Relaxed crystal structures

Sr2Hf3S8 (C2/m), relaxed in r2SCAN:
{"group": "C2/m", "cell": {"a": 14.326, "b": 7.571, "c": 6.476, "beta": 108.68}, "sites": [["Sr", "4i", 0.2629, 0, 0.834], ["Hf", "2a", 0, 0, 0], ["Hf", "4h", 0, 0.2629, 0.5], ["S", "4i", 0.1025, 0, 0.4021], ["S", "4i", 0.3893, 0, 0.5485], ["S", "8j", 0.1048, 0.2318, 0.8975]]}

Sr2Ag2ZrS5 (C2/m), relaxed in r2SCAN:
{"group": "C2/m", "cell": {"a": 13.024, "b": 3.895, "c": 10.285, "beta": 120.18}, "sites": [["Ag", "4i", 0.3496, 0, 0.5842], ["Sr", "4i", 0.1546, 0, 0.7418], ["Zr", "2a", 0, 0, 0], ["S", "2d", 0, 0.5, 0.5], ["S", "4i", 0.1716, 0, 0.2697], ["S", "4i", 0.3933, 0, 0.0571]]}

Sr2Cu2ZrS5 (C2/m), relaxed in r2SCAN:
{"group": "C2/m", "cell": {"a": 13.077, "b": 3.877, "c": 9.119, "beta": 116.46}, "sites": [["Cu", "4i", 0.4444, 0, 0.7079], ["Sr", "4i", 0.1741, 0, 0.7021], ["Zr", "2a", 0, 0, 0], ["S", "2d", 0, 0.5, 0.5], ["S", "4i", 0.1536, 0, 0.3011], ["S", "4i", 0.385, 0, 0.057]]}

Sr2HfS4 (Pbam), relaxed in r2SCAN:
{"group": "Pbam", "cell": {"a": 7.337, "b": 11.946, "c": 3.992}, "sites": [["Sr", "4g", 0.0893, 0.3188, 0], ["Hf", "2b", 0, 0, 0.5], ["S", "4g", 0.2204, 0.0497, 0], ["S", "4h", 0.1223, 0.8042, 0.5]]}

Sr2HfS4 (Pbca), relaxed in r2SCAN:
{"group": "Pbca", "cell": {"a": 6.837, "b": 7.083, "c": 15.028}, "sites": [["Hf", "4a", 0, 0, 0], ["Sr", "8c", 0.0056, 0.0666, 0.3531], ["S", "8c", 0.2003, 0.2974, 0.0271], ["S", "8c", 0.9295, 0.9833, 0.1653]]}

Sr2HfS4 (Pbam), relaxed in HSEsol:
{"group": "Pbam", "cell": {"a": 7.275, "b": 11.756, "c": 3.958}, "sites": [["Sr", "4g", 0.0901, 0.3187, 0], ["Hf", "2b", 0, 0, 0.5], ["S", "4g", 0.2203, 0.0504, 0], ["S", "4h", 0.1231, 0.8025, 0.5]]}
